Relaxed point defects in Cd4Te3Se (Pmm2)

Each is one defect in a periodic cell, named by the atoms that it adds and removes. Nearby atoms may have rearranged, and its site needn't be the most stable one. Unless it was free, the lattice is the bulk crystal's, which may come from another functional.

Li in place of one Cd atom (Cd23LiSe6Te18, charge +1), loosely relaxed in r2SCAN+rVV10:
48
Lattice="0 9.0836 -6.3939 0 9.0836 6.3939 13.615 0 0" pbc="T T T"
Cd 0.001 8.692 -6.054
Te 6.809 9.08 -4.77
Te 2.321 9.082 -4.657
Te 11.295 9.085 -4.661
Cd 2.318 6.578 -3.289
Cd 11.295 6.58 -3.294
Cd 6.807 11.451 -3.266
Cd 6.806 6.745 -3.181
Cd 2.361 11.543 -3.193
Cd 11.254 11.545 -3.192
Te 13.612 3.124 -1.692
Te 13.612 5.965 -1.696
Te 4.512 2.342 -1.553
Te 9.101 2.346 -1.557
Te 4.511 6.737 -1.554
Te 9.102 6.735 -1.557
Te 0 11.366 -1.645
Te 4.592 11.402 -1.552
Te 9.022 11.403 -1.552
Te 4.592 15.843 -1.549
Te 9.021 15.844 -1.55
Cd 4.54 9.076 -0.028
Cd 9.074 9.075 -0.031
Cd -0.001 13.619 0.07
Cd 4.669 13.621 0.149
Cd 8.939 13.622 0.148
Cd 4.558 4.539 0.212
Cd 9.06 4.54 0.213
Cd -0.001 9.471 0.351
Li 0.004 4.53 0.774
Se 2.318 13.625 1.422
Se 11.292 13.627 1.418
Se 2.32 4.541 1.62
Se 6.809 4.543 1.623
Se 11.3 4.542 1.618
Te 6.808 9.086 1.621
Te 2.325 9.088 1.741
Te 11.289 9.085 1.74
Se 6.804 13.625 1.712
Cd 6.806 6.717 3.129
Cd 2.319 11.591 3.108
Cd 11.294 11.592 3.102
Cd 2.361 6.624 3.201
Cd 11.253 6.622 3.202
Cd 6.806 11.419 3.211
Te 0 6.789 4.748
Cd 4.543 9.086 6.368
Cd 9.074 9.09 6.363

Li in place of one Cd atom (Cd47LiSe12Te36, charge -1), relaxed in r2SCAN+rVV10:
96
Lattice="0 9.0836 -12.7877 0 -9.0836 -12.7877 -13.615 9.0836 0" pbc="T T T"
Se -6.822 4.54 -23.95
Cd -6.803 2.376 -22.4
Cd -2.278 2.439 -22.448
Cd -11.353 6.72 -22.416
Cd -6.805 6.706 -22.401
Te 0 2.348 -20.772
Te -0.001 -2.346 -20.74
Te -4.529 2.343 -20.745
Te -9.083 6.734 -20.747
Cd -4.53 0.001 -19.208
Cd -0.002 0.017 -19.218
Cd -9.088 9.081 -19.205
Cd 0 -4.543 -18.969
Cd -9.088 4.54 -18.976
Cd -4.535 4.543 -18.987
Cd -0.001 4.54 -19.008
Se -6.806 4.541 -17.557
Se -2.263 4.539 -17.555
Te -6.808 -0.001 -17.549
Te -2.266 -0.013 -17.538
Se -11.345 4.541 -17.545
Te -11.354 9.073 -17.537
Te -6.808 9.082 -17.547
Cd -2.2 -2.381 -15.967
Cd -11.417 2.379 -15.964
Cd -6.814 2.373 -16.006
Cd -2.259 2.367 -16.012
Cd -11.418 6.703 -15.967
Cd -6.814 6.708 -16.006
Cd -2.26 6.711 -16.012
Cd -11.356 11.453 -16.011
Te -4.534 -2.352 -14.359
Te -9.082 2.35 -14.358
Te -4.537 2.339 -14.352
Te -9.084 6.731 -14.359
Te -4.536 6.742 -14.351
Te -9.08 11.421 -14.35
Te -0.002 -6.596 -14.269
Te -0.002 -2.489 -14.268
Te -0.001 2.323 -14.337
Te 0 6.758 -14.339
Cd -0.001 -8.996 -12.877
Cd 0 -0.089 -12.875
Cd -9.09 0.011 -12.813
Cd -4.526 -0.014 -12.812
Cd -9.092 9.068 -12.81
Cd -4.526 9.095 -12.811
Cd -4.528 -4.542 -12.568
Cd -9.088 4.541 -12.567
Cd -4.531 4.541 -12.592
Cd 0 4.542 -12.602
Cd -9.085 13.624 -12.593
Li 0.001 -4.542 -12.457
Se -2.258 -4.541 -11.224
Te -11.363 0.009 -11.154
Te -6.808 -0.001 -11.153
Te -2.253 -0.014 -11.152
Se -11.357 4.536 -11.222
Se -6.794 4.54 -11.161
Se -2.264 4.541 -11.158
Te -11.364 9.064 -11.151
Te -6.809 9.083 -11.152
Te -2.253 9.098 -11.152
Se -11.351 13.621 -11.159
Cd -2.28 -2.437 -9.66
Cd -11.336 2.431 -9.658
Cd -11.337 6.639 -9.657
Cd -6.811 2.375 -9.612
Cd -2.263 2.36 -9.626
Cd -6.813 6.706 -9.613
Cd -2.264 6.724 -9.628
Cd -11.352 11.439 -9.628
Te -0.002 -2.352 -7.984
Te -4.532 -2.342 -7.958
Te -9.084 2.339 -7.956
Te -4.533 2.346 -7.958
Te 0.001 2.343 -7.952
Te -9.086 6.739 -7.956
Te -4.535 6.737 -7.96
Te -9.081 11.428 -7.959
Cd -4.529 -0.001 -6.418
Cd 0 -0.021 -6.43
Cd -9.087 9.082 -6.419
Cd -9.081 4.539 -6.198
Cd -4.528 4.542 -6.188
Se -11.353 4.54 -4.768
Se -6.81 4.539 -4.769
Se -2.271 4.54 -4.757
Te -11.351 9.096 -4.75
Te -2.264 0.007 -4.749
Cd -6.802 2.373 -3.217
Cd -2.201 2.378 -3.179
Cd -11.356 6.714 -3.227
Cd -6.801 6.708 -3.22
Te -4.534 2.349 -1.57
Te -9.079 6.742 -1.565

Li in place of one Cd atom (Cd47LiSe12Te36, atomic moments summing to 0.7 μB), relaxed in r2SCAN+rVV10:
96
Lattice="0 9.0836 -12.7877 0 -9.0836 -12.7877 -13.615 9.0836 0" pbc="T T T"
Se -6.819 4.543 -23.951
Cd -6.802 2.381 -22.403
Cd -2.28 2.451 -22.444
Cd -11.351 6.716 -22.417
Cd -6.802 6.706 -22.404
Te 0.001 2.352 -20.769
Te -4.532 2.347 -20.741
Te -13.613 6.739 -20.737
Te -9.08 6.733 -20.746
Cd -4.529 0.003 -19.211
Cd 0 0.019 -19.223
Cd -9.081 9.081 -19.214
Cd 0.001 -4.542 -18.967
Cd -9.087 4.538 -18.975
Cd -4.533 4.547 -18.981
Cd 0.001 4.544 -19.003
Se -6.807 4.542 -17.557
Se -2.261 4.544 -17.554
Te -6.806 0.001 -17.543
Te -2.263 -0.01 -17.534
Se -11.344 4.54 -17.546
Te -11.349 9.077 -17.537
Te -6.806 9.084 -17.542
Cd -2.188 -2.381 -15.971
Cd -11.427 2.386 -15.961
Cd -6.817 2.378 -16.007
Cd -2.258 2.373 -16.013
Cd -11.411 6.705 -15.977
Cd -6.81 6.707 -16.008
Cd -2.256 6.714 -16.013
Cd -11.356 11.457 -16.013
Te -4.524 -2.348 -14.361
Te -9.087 2.35 -14.357
Te -4.537 2.344 -14.351
Te -9.082 6.731 -14.358
Te -0.007 -6.586 -14.26
Te 0.001 2.324 -14.336
Te -13.607 6.587 -14.269
Te -4.533 6.748 -14.349
Te -9.079 11.421 -14.348
Te -13.613 15.847 -14.333
Cd -0.004 -8.989 -12.881
Cd -13.61 8.989 -12.889
Cd -9.091 0.012 -12.818
Cd -4.521 -0.011 -12.82
Cd -9.09 9.068 -12.816
Cd -4.521 9.1 -12.815
Cd -4.526 -4.536 -12.567
Cd -9.086 4.54 -12.567
Cd -4.528 4.545 -12.59
Cd 0.001 4.543 -12.599
Cd -9.085 13.625 -12.59
Li -13.61 4.542 -12.412
Se -2.259 -4.532 -11.22
Te -6.805 0 -11.153
Te -2.248 -0.008 -11.153
Se -11.352 4.536 -11.218
Se -6.793 4.543 -11.163
Se -2.263 4.546 -11.158
Te -6.806 9.085 -11.15
Se -11.35 13.621 -11.159
Te -11.363 0.009 -11.149
Te -11.363 9.061 -11.149
Te -2.252 9.106 -11.144
Cd -2.278 -2.427 -9.657
Cd -11.332 2.431 -9.655
Cd -11.328 6.637 -9.654
Cd -6.807 2.38 -9.618
Cd -2.259 2.366 -9.63
Cd -6.809 6.706 -9.615
Cd -2.26 6.726 -9.629
Cd -11.352 11.44 -9.632
Te -4.53 -2.337 -7.953
Te -9.078 2.342 -7.954
Te -4.53 2.348 -7.959
Te -13.612 6.736 -7.981
Te -4.532 6.74 -7.958
Te -13.612 11.429 -7.951
Te -9.081 11.427 -7.959
Te -9.079 6.742 -7.949
Cd -4.527 0.005 -6.421
Cd -13.612 9.068 -6.435
Cd -9.087 9.086 -6.418
Cd -9.079 4.541 -6.191
Cd -4.527 4.544 -6.188
Se -11.351 4.544 -4.766
Se -6.806 4.541 -4.768
Se -2.269 4.543 -4.759
Te -2.26 0.014 -4.745
Te -11.351 9.1 -4.743
Cd -6.802 2.377 -3.218
Cd -2.201 2.385 -3.181
Cd -11.356 6.715 -3.225
Cd -6.797 6.707 -3.22
Te -4.531 2.353 -1.567
Te -9.076 6.742 -1.563

Na in place of one Cd atom (Cd23NaSe6Te18, charge +1), relaxed in r2SCAN+rVV10:
48
Lattice="0 9.0836 -6.3939 0 9.0836 6.3939 13.615 0 0" pbc="T T T"
Cd 8.993 8.992 -6.072
Te 1.81 9.546 -5.386
Te 11.468 9.024 -4.794
Te 6.61 9.109 -4.672
Cd 2.283 11.523 -3.38
Cd 6.794 6.668 -3.249
Cd 11.291 6.733 -3.244
Cd 11.337 11.304 -3.206
Cd 6.831 11.473 -3.127
Cd 2.248 6.164 -2.839
Te 4.788 2.494 -1.579
Te 9.051 6.713 -1.568
Te 0.058 11.362 -1.619
Te 4.475 11.45 -1.599
Te 13.532 6.674 -1.486
Te 4.564 6.833 -1.531
Te 9.111 11.4 -1.501
Te 9.224 2.249 -1.441
Te 4.609 15.886 -1.438
Te 0.054 15.952 -1.373
Te 0.535 2.027 -0.94
Cd 4.431 0.173 -0.071
Cd 9.109 9.03 0.001
Cd 0.106 9.099 0.008
Cd 4.521 9.186 0.036
Cd 0.034 13.589 0.077
Cd 9.073 13.707 0.107
Cd 9.128 4.563 0.223
Cd 4.562 13.61 0.222
Cd 4.665 4.632 0.267
Cd 0.138 4.541 0.364
Se 11.374 13.674 1.547
Se 11.399 4.411 1.632
Te 6.835 9.071 1.641
Se 2.254 13.512 1.644
Se 6.865 13.6 1.61
Se 6.905 4.555 1.708
Se 2.418 4.73 1.705
Te 11.424 8.936 1.679
Te 2.303 9.083 1.741
Cd 10.887 11.459 2.726
Cd 6.837 6.733 3.24
Cd 7.023 11.434 3.154
Cd 11.539 6.413 3.291
Cd 2.444 11.413 3.296
Cd 2.287 6.762 3.383
Te 9.161 6.853 4.822
Na 11.773 9.214 4.985

Na in place of one Cd atom (Cd23NaSe6Te18, atomic moments summing to 0.6 μB), relaxed in r2SCAN+rVV10:
48
Lattice="0 9.0836 -6.3939 0 9.0836 6.3939 13.615 0 0" pbc="T T T"
Cd 9.058 9.097 -6.383
Cd 13.607 9.199 -6.253
Te 6.736 9.125 -4.777
Te 11.275 9.128 -4.662
Te 2.206 9.082 -4.574
Na 3.843 11.604 -4.493
Cd 2.151 6.588 -3.32
Cd 6.801 6.761 -3.252
Cd 11.369 6.707 -3.189
Cd 11.445 11.528 -3.145
Cd 6.813 11.3 -2.924
Te 0.31 11.561 -1.862
Te 9.056 2.334 -1.569
Te 9.047 6.714 -1.555
Te 4.469 6.822 -1.638
Te 4.427 15.714 -1.615
Te 4.479 2.201 -1.501
Te 13.571 2.412 -1.481
Te 0.003 6.768 -1.497
Te 4.393 11.352 -1.543
Te 9.172 11.431 -1.474
Te 9.015 15.836 -1.528
Te 13.465 15.958 -1.408
Cd 5.177 4.596 -0.266
Cd 0.13 9.258 -0.164
Cd 9.145 9.048 0.006
Cd 4.554 9.1 0.06
Cd 13.571 13.56 0.086
Cd 4.356 17.908 0.064
Cd 9.009 4.514 0.224
Cd 4.556 13.526 0.185
Cd 13.481 4.609 0.326
Cd 9.06 13.649 0.268
Te 11.464 9.134 1.579
Se 2.235 13.519 1.577
Se 11.364 13.632 1.635
Se 11.189 4.602 1.695
Te 2.256 9.031 1.693
Te 6.854 9.033 1.656
Se 6.781 13.61 1.684
Se 6.791 4.42 1.764
Se 1.743 4.311 2.115
Cd 2.029 6.651 3.24
Cd 6.744 6.69 3.216
Cd 11.306 6.793 3.202
Cd 2.181 11.435 3.207
Cd 6.772 11.401 3.191
Cd 11.355 11.465 3.182

Na in place of one Cd atom (Cd47NaSe12Te36, charge -1), relaxed in r2SCAN+rVV10:
96
Lattice="0 9.0836 -12.7877 0 -9.0836 -12.7877 -13.615 9.0836 0" pbc="T T T"
Se -6.879 4.542 -23.941
Cd -6.82 2.376 -22.399
Cd -2.322 2.408 -22.394
Cd -11.357 6.723 -22.414
Cd -6.819 6.708 -22.401
Te 0 2.346 -20.774
Te 0 -2.345 -20.735
Te -4.575 2.332 -20.708
Te -9.089 6.737 -20.745
Cd -4.547 -0.007 -19.195
Cd 0 0.018 -19.214
Cd -9.068 9.073 -19.195
Cd -0.001 -4.542 -18.965
Cd -9.079 4.542 -18.979
Cd -4.539 4.543 -18.969
Cd 0 4.542 -19.006
Te -2.277 0.007 -17.557
Se -11.337 4.542 -17.55
Se -2.261 4.542 -17.554
Te -11.337 9.093 -17.557
Te -6.808 0 -17.525
Se -6.811 4.542 -17.544
Te -6.807 9.083 -17.524
Cd -2.233 -2.368 -16.003
Cd -11.387 2.369 -15.998
Cd -6.804 2.375 -15.998
Cd -2.254 2.371 -16.011
Cd -11.386 6.716 -16.002
Cd -6.805 6.708 -15.997
Cd -2.254 6.713 -16.01
Cd -11.361 11.455 -16.01
Te -0.002 -6.692 -14.368
Te -4.535 -2.351 -14.361
Te -0.002 -2.388 -14.372
Te -9.082 2.35 -14.361
Te -9.084 6.731 -14.361
Te -4.524 2.339 -14.348
Te 0 2.339 -14.335
Te -4.525 6.746 -14.348
Te -0.001 6.748 -14.335
Te -9.091 11.422 -14.348
Cd 0 -9.011 -12.87
Cd -0.001 -0.069 -12.871
Cd -9.092 0.013 -12.811
Cd -4.523 -0.013 -12.81
Cd -9.094 9.069 -12.81
Cd -4.523 9.098 -12.809
Cd -4.621 -4.542 -12.587
Cd -8.993 4.541 -12.587
Cd -4.496 4.543 -12.597
Cd 0 4.543 -12.601
Cd -9.118 13.625 -12.597
Na 0.001 -4.538 -12.358
Te -6.808 0 -11.153
Se -6.735 4.541 -11.154
Te -6.809 9.084 -11.153
Se -2.452 -4.542 -11.111
Te -11.364 0.015 -11.149
Te -2.251 -0.017 -11.149
Se -11.161 4.538 -11.109
Se -2.248 4.542 -11.15
Te -11.366 9.063 -11.149
Te -2.25 9.102 -11.148
Se -11.366 13.624 -11.15
Cd -2.322 -2.407 -9.608
Cd -11.293 2.403 -9.606
Cd -6.796 2.375 -9.612
Cd -2.259 2.36 -9.626
Cd -11.293 6.674 -9.607
Cd -6.797 6.708 -9.613
Cd -2.259 6.725 -9.627
Cd -11.357 11.441 -9.626
Te 0 -2.347 -7.987
Te -4.526 2.345 -7.957
Te -4.527 6.74 -7.957
Te -9.09 11.428 -7.956
Te -4.575 -2.329 -7.921
Te -9.039 2.328 -7.92
Te 0 2.345 -7.947
Te -9.04 6.752 -7.919
Cd -4.547 0.009 -6.407
Cd 0 -0.018 -6.426
Cd -9.07 9.092 -6.407
Cd -9.076 4.541 -6.181
Cd -4.538 4.543 -6.193
Te -2.277 -0.008 -4.768
Se -11.354 4.542 -4.766
Se -6.805 4.541 -4.756
Se -2.279 4.541 -4.764
Te -11.339 9.078 -4.767
Cd -6.811 2.375 -3.209
Cd -2.23 2.368 -3.213
Cd -11.362 6.714 -3.223
Cd -6.812 6.708 -3.211
Te -4.533 2.351 -1.573
Te -9.092 6.744 -1.561

Bi in place of one Se atom (BiCd24Se5Te18, charge +1, atomic moments summing to 1.4 μB), relaxed in r2SCAN+rVV10:
48
Lattice="0 9.0836 -6.3939 0 9.0836 6.3939 13.615 0 0" pbc="T T T"
Te 2.265 9.035 -4.785
Te 6.826 9.091 -4.75
Te 11.324 9.101 -4.763
Cd 11.312 6.717 -3.259
Cd 2.262 6.663 -3.209
Cd 6.81 6.709 -3.245
Cd 6.851 11.441 -3.206
Cd 11.329 11.459 -3.229
Cd 2.305 11.222 -3.042
Te 4.544 2.338 -1.584
Te 9.064 2.335 -1.588
Te 13.583 2.34 -1.6
Te 4.538 6.729 -1.575
Te 9.065 6.744 -1.589
Te 13.584 6.757 -1.605
Te 4.604 11.403 -1.512
Te 9.099 11.418 -1.543
Te 13.585 11.426 -1.548
Te 4.599 15.832 -1.521
Te 9.094 15.834 -1.545
Te 13.577 15.835 -1.541
Cd 4.571 0.035 -0.004
Cd 13.579 0.038 -0.016
Cd 4.577 9.032 0.002
Cd 9.076 9.065 -0.048
Cd 13.579 9.058 -0.021
Cd 9.069 4.539 0.142
Cd 4.759 4.528 0.188
Cd 13.402 4.552 0.154
Cd 4.547 13.62 0.225
Cd 9.071 13.627 0.188
Cd 13.597 13.628 0.215
Bi 2.249 4.536 1.599
Se 11.241 4.546 1.648
Te 2.265 9.132 1.604
Te 6.834 9.069 1.643
Te 11.327 9.077 1.629
Se 2.264 13.623 1.604
Se 6.814 13.625 1.623
Se 11.333 13.628 1.615
Se 6.911 4.536 1.678
Cd 6.816 11.453 3.143
Cd 11.312 11.456 3.137
Cd 6.849 6.716 3.183
Cd 11.326 6.719 3.162
Cd 2.26 11.496 3.185
Cd 2.291 6.949 3.352
Cd 9.071 9.098 6.352

Bi in place of one Se atom (BiCd24Se5Te18, charge +3), relaxed in r2SCAN+rVV10:
48
Lattice="0 9.0836 -6.3939 0 9.0836 6.3939 13.615 0 0" pbc="T T T"
Te 2.357 8.799 -4.943
Te 11.354 8.956 -4.778
Te 6.957 9.093 -4.772
Cd 11.153 11.418 -3.42
Cd 6.82 6.703 -3.327
Cd 6.861 11.412 -3.254
Cd 2.204 6.55 -3.202
Cd 11.369 6.611 -3.17
Cd 2.378 10.41 -2.762
Te 13.572 11.529 -1.819
Te 4.53 6.812 -1.659
Te 9.05 2.342 -1.634
Te 9.048 6.712 -1.638
Te 4.604 11.433 -1.577
Te 9.083 11.414 -1.573
Te 9.077 15.815 -1.574
Te 0.001 2.461 -1.482
Te 0.014 6.619 -1.486
Te 4.612 15.831 -1.547
Cd 5.157 4.55 -0.249
Cd 9.124 9.038 -0.138
Cd 4.765 9.082 -0.048
Cd 13.601 0.214 0.093
Cd 8.96 4.528 0.101
Cd 13.581 8.86 0.093
Cd 4.512 13.62 0.216
Cd 9.075 13.616 0.157
Cd 13.568 13.626 0.234
Cd 13.609 4.546 0.532
Te 2.343 9.344 1.443
Se 11.144 4.529 1.538
Se 2.228 13.603 1.54
Te 6.933 9.074 1.619
Te 11.334 9.18 1.61
Se 6.793 13.619 1.553
Se 11.338 13.611 1.587
Se 6.826 4.542 1.687
Cd 11.153 6.72 2.978
Bi 1.511 4.548 3.073
Cd 6.848 6.754 3.141
Cd 6.819 11.459 3.078
Cd 11.364 11.519 3.217
Cd 2.19 11.573 3.204
Cd 2.394 7.737 3.634
Te 13.568 6.641 4.586
Te 4.526 11.365 4.741
Cd 9.152 9.099 6.261
Cd 4.779 9.111 6.366

Bi in place of one Se atom (BiCd24Se5Te18, charge +2, atomic moments summing to 2 μB), relaxed in r2SCAN+rVV10:
48
Lattice="0 9.0836 -6.3939 0 9.0836 6.3939 13.615 0 0" pbc="T T T"
Cd 13.557 9.079 -6.389
Te 2.269 9.014 -4.808
Te 6.829 9.068 -4.75
Te 11.32 9.077 -4.742
Cd 2.279 6.661 -3.216
Cd 6.86 6.699 -3.239
Cd 11.32 6.702 -3.237
Cd 6.854 11.425 -3.233
Cd 11.292 11.423 -3.215
Cd 2.257 11.138 -3.02
Te -0.001 2.305 -1.583
Te 4.557 2.305 -1.589
Te 9.089 2.331 -1.557
Te 9.086 6.748 -1.557
Te 4.555 6.782 -1.586
Te 13.612 6.776 -1.581
Te 4.591 11.441 -1.563
Te 4.589 15.808 -1.562
Te 9.067 11.425 -1.539
Te 13.554 11.431 -1.55
Te 9.065 15.823 -1.534
Te 13.549 15.813 -1.542
Cd 4.863 4.541 0.041
Cd 13.262 4.539 0.042
Cd 4.594 9.095 -0.005
Cd 9.079 9.083 -0.032
Cd 13.557 9.085 0.005
Cd 9.087 4.539 0.149
Cd 4.547 13.621 0.223
Cd 9.069 13.62 0.206
Cd 13.593 13.618 0.232
Bi 2.281 4.547 1.594
Te 6.832 9.094 1.646
Te 11.32 9.094 1.649
Te 2.269 9.158 1.584
Se 2.265 13.627 1.602
Se 6.806 13.624 1.631
Se 11.333 13.627 1.631
Se 6.898 4.541 1.671
Se 11.255 4.545 1.697
Cd 6.853 6.736 3.163
Cd 11.291 6.747 3.183
Cd 2.28 11.507 3.179
Cd 6.863 11.462 3.155
Cd 11.323 11.467 3.157
Cd 2.253 7.039 3.381
Cd 4.591 9.071 6.384
Cd 9.079 9.079 6.364

Bi in place of one Se atom (BiCd48Se11Te36, charge -1), relaxed in r2SCAN+rVV10:
96
Lattice="0 9.0836 -12.7877 0 -9.0836 -12.7877 -13.615 9.0836 0" pbc="T T T"
Se -6.882 4.542 -23.926
Cd -6.834 2.363 -22.398
Cd -2.232 2.391 -22.402
Cd -11.349 6.686 -22.398
Cd -6.835 6.72 -22.396
Te -4.542 2.358 -20.776
Te -0.029 2.295 -20.674
Te -13.605 6.733 -20.709
Te -9.089 6.731 -20.715
Cd -4.544 0.002 -19.275
Cd -0.025 -0.033 -19.136
Cd -9.057 9.051 -19.143
Cd -4.527 4.543 -18.998
Cd 0 4.543 -19.003
Cd -0.007 -4.543 -18.946
Cd -9.075 4.54 -18.948
Se -6.78 4.541 -17.556
Se -2.273 4.541 -17.551
Te -6.759 -0.006 -17.538
Te -2.327 0.011 -17.538
Se -11.348 4.539 -17.525
Te -11.348 9.067 -17.511
Te -6.758 9.098 -17.539
Cd -2.325 -2.363 -16.03
Cd -6.752 2.365 -16.021
Cd -2.263 2.382 -15.999
Cd -11.349 6.695 -15.957
Cd -6.754 6.723 -16.029
Cd -2.264 6.7 -15.999
Cd -11.345 11.461 -16.017
Cd -11.35 2.386 -15.949
Te -0.061 -6.753 -14.391
Te -0.057 -2.334 -14.395
Te -9.022 2.335 -14.391
Te -9.023 6.75 -14.397
Te -13.607 11.41 -14.351
Te -13.606 15.837 -14.352
Te -4.561 -2.349 -14.319
Te -4.511 2.348 -14.315
Te -4.516 6.732 -14.319
Te -9.087 11.413 -14.344
Cd -13.591 0.029 -12.811
Cd -9.103 0.033 -12.811
Cd -4.541 -0.002 -12.787
Cd -9.106 9.05 -12.811
Cd -13.591 9.05 -12.81
Cd -4.54 9.08 -12.786
Cd -4.623 -4.542 -12.552
Cd -0.103 -4.541 -12.62
Cd -8.981 4.545 -12.62
Cd -13.588 13.625 -12.618
Cd -9.109 13.629 -12.611
Cd -4.455 4.542 -12.549
Se -2.364 -4.543 -11.159
Bi -11.349 4.536 -11.173
Se -6.716 4.542 -11.162
Se -11.351 13.623 -11.158
Te -11.347 -0.041 -11.125
Te -6.828 0.008 -11.143
Te -2.252 -0.008 -11.145
Se -2.195 4.543 -11.136
Te -11.348 9.115 -11.122
Te -6.829 9.075 -11.145
Te -2.251 9.09 -11.143
Cd -2.232 -2.392 -9.616
Cd -6.841 2.393 -9.615
Cd -2.239 2.363 -9.609
Cd -6.841 6.693 -9.618
Cd -2.24 6.722 -9.605
Cd -11.35 11.474 -9.61
Cd -11.349 2.316 -9.531
Cd -11.34 6.756 -9.533
Te -4.541 -2.355 -7.987
Te -4.533 2.359 -7.99
Te -4.536 6.728 -7.988
Te -0.024 -2.299 -7.894
Te -9.049 2.297 -7.892
Te -9.044 6.786 -7.889
Te -13.606 11.432 -7.922
Te -9.087 11.434 -7.931
Cd -4.541 0.003 -6.487
Cd -0.022 0.027 -6.352
Cd -9.056 9.117 -6.358
Cd -9.078 4.54 -6.214
Cd -4.556 4.543 -6.211
Te -2.323 -0.014 -4.752
Se -11.347 4.541 -4.773
Se -6.807 4.541 -4.76
Se -2.303 4.539 -4.768
Te -11.344 9.102 -4.724
Cd -6.816 2.383 -3.206
Cd -2.326 2.358 -3.24
Cd -11.345 6.707 -3.233
Cd -6.814 6.703 -3.212
Te -9.087 6.754 -1.561
Te -4.563 2.346 -1.528

Bi in place of one Se atom (BiCd48Se11Te36, atomic moments summing to 0.7 μB), relaxed in r2SCAN+rVV10:
96
Lattice="0 9.0836 -12.7877 0 -9.0836 -12.7877 -13.615 9.0836 0" pbc="T T T"
Se -6.872 4.527 -23.898
Cd -6.814 2.356 -22.364
Cd -2.265 2.351 -22.352
Cd -6.815 6.701 -22.368
Cd -11.344 6.631 -22.337
Te -4.547 2.332 -20.706
Te -13.614 6.727 -20.689
Te -9.072 6.727 -20.692
Te -13.609 11.399 -20.701
Cd -4.538 -0.016 -19.192
Cd -0.003 -0.018 -19.151
Cd -9.075 9.067 -19.154
Cd -13.606 13.611 -18.953
Cd -0.011 -4.552 -18.928
Cd -9.068 4.533 -18.932
Cd -4.533 4.532 -18.95
Te -6.791 -0.017 -17.507
Te -2.281 -0.013 -17.511
Se -11.346 4.53 -17.518
Se -6.796 4.532 -17.513
Se -2.263 4.523 -17.529
Te -11.346 9.054 -17.49
Te -6.799 9.075 -17.51
Cd -2.278 -2.379 -15.984
Cd -11.349 2.375 -15.963
Cd -6.789 2.357 -15.987
Cd -2.266 2.358 -15.981
Cd -11.349 6.678 -15.953
Cd -6.803 6.706 -15.983
Cd -2.27 6.691 -15.984
Cd -11.345 11.439 -15.975
Te -0.026 -6.743 -14.331
Te -4.546 -2.356 -14.32
Te -0.021 -2.386 -14.315
Te -9.057 2.343 -14.329
Te -4.529 2.326 -14.316
Te -0.002 2.318 -14.327
Te -9.061 6.702 -14.316
Te -4.534 6.728 -14.321
Te -0.006 6.723 -14.332
Te -9.074 11.404 -14.326
Cd -9.058 -0.004 -12.808
Cd -4.537 -0.017 -12.777
Cd -0.012 -0.037 -12.798
Cd -9.068 9.048 -12.797
Cd -4.538 9.066 -12.777
Cd -0.017 9.081 -12.805
Cd -4.65 -4.555 -12.572
Cd -4.424 4.53 -12.573
Cd -13.597 13.606 -12.581
Cd -9.098 13.608 -12.581
Cd -0.229 -4.575 -12.515
Cd -8.848 4.511 -12.516
Te -11.345 -0.161 -11.17
Te -11.349 9.214 -11.156
Se -2.441 -4.558 -11.085
Te -6.81 -0.011 -11.117
Te -2.265 -0.016 -11.113
Bi -11.346 4.525 -11.123
Se -6.635 4.527 -11.087
Se -2.205 4.527 -11.106
Te -6.811 9.068 -11.116
Te -2.265 9.072 -11.114
Se -11.347 13.613 -11.144
Cd -2.258 -2.38 -9.569
Cd -11.346 2.127 -9.601
Cd -6.808 2.352 -9.568
Cd -2.26 2.355 -9.573
Cd -6.815 6.704 -9.571
Cd -2.257 6.701 -9.575
Cd -11.343 6.917 -9.594
Cd -11.346 11.514 -9.546
Te -4.545 -2.362 -7.925
Te -9.08 2.316 -7.917
Te -4.53 2.332 -7.919
Te -0.002 2.337 -7.899
Te -13.609 6.742 -7.908
Te -9.078 6.747 -7.908
Te -4.531 6.722 -7.923
Te -9.073 11.422 -7.902
Cd -4.547 -0.017 -6.406
Cd -0.011 -0.004 -6.364
Cd -9.067 9.084 -6.362
Cd -9.088 4.53 -6.169
Cd -4.543 4.53 -6.162
Te -2.291 -0.022 -4.727
Se -11.346 4.523 -4.729
Se -6.815 4.524 -4.744
Se -2.282 4.529 -4.723
Te -11.347 9.082 -4.71
Cd -2.292 2.348 -3.204
Cd -6.811 2.363 -3.193
Cd -11.348 6.696 -3.194
Cd -6.807 6.689 -3.198
Te -4.549 2.325 -1.529
Te -9.073 6.723 -1.546

Sn in place of one Te atom (Cd24Se6SnTe17, charge -2), relaxed in r2SCAN+rVV10:
48
Lattice="0 9.0836 -6.3939 0 9.0836 6.3939 13.615 0 0" pbc="T T T"
Cd 0.13 9.092 -6.313
Cd 4.413 9.091 -6.317
Te 6.833 9.083 -4.768
Te 11.325 9.084 -4.772
Sn 2.273 9.082 -4.739
Cd 2.264 6.801 -3.352
Cd 2.264 11.356 -3.344
Cd 6.775 6.751 -3.18
Cd 11.374 6.754 -3.18
Cd 6.777 11.416 -3.184
Cd 11.373 11.411 -3.181
Te 4.576 2.326 -1.591
Te 9.076 2.324 -1.607
Te 13.582 2.326 -1.585
Te 4.576 15.849 -1.586
Te 9.078 15.843 -1.608
Te 13.584 15.85 -1.58
Te 0.023 6.706 -1.528
Te 4.51 6.707 -1.532
Te 9.074 6.735 -1.536
Te 9.073 11.43 -1.538
Te 0.02 11.463 -1.53
Te 4.513 11.464 -1.536
Cd 0.014 9.084 -0.059
Cd 4.53 9.086 -0.064
Cd 9.082 9.083 0.005
Cd 0.018 4.509 0.205
Cd 4.52 4.508 0.2
Cd 9.08 4.498 0.189
Cd 0.013 13.662 0.203
Cd 4.522 13.662 0.2
Cd 9.08 13.668 0.187
Se 6.822 4.478 1.617
Se 11.333 4.477 1.625
Se 2.269 4.591 1.646
Te 2.274 9.079 1.63
Te 6.792 9.084 1.638
Te 11.366 9.083 1.643
Se 2.268 13.569 1.641
Se 6.823 13.692 1.616
Se 11.331 13.69 1.624
Cd 6.792 6.662 3.135
Cd 11.368 6.661 3.142
Cd 6.794 11.506 3.132
Cd 11.362 11.503 3.139
Cd 2.271 6.722 3.204
Cd 2.27 11.438 3.201
Cd 9.077 9.082 6.378
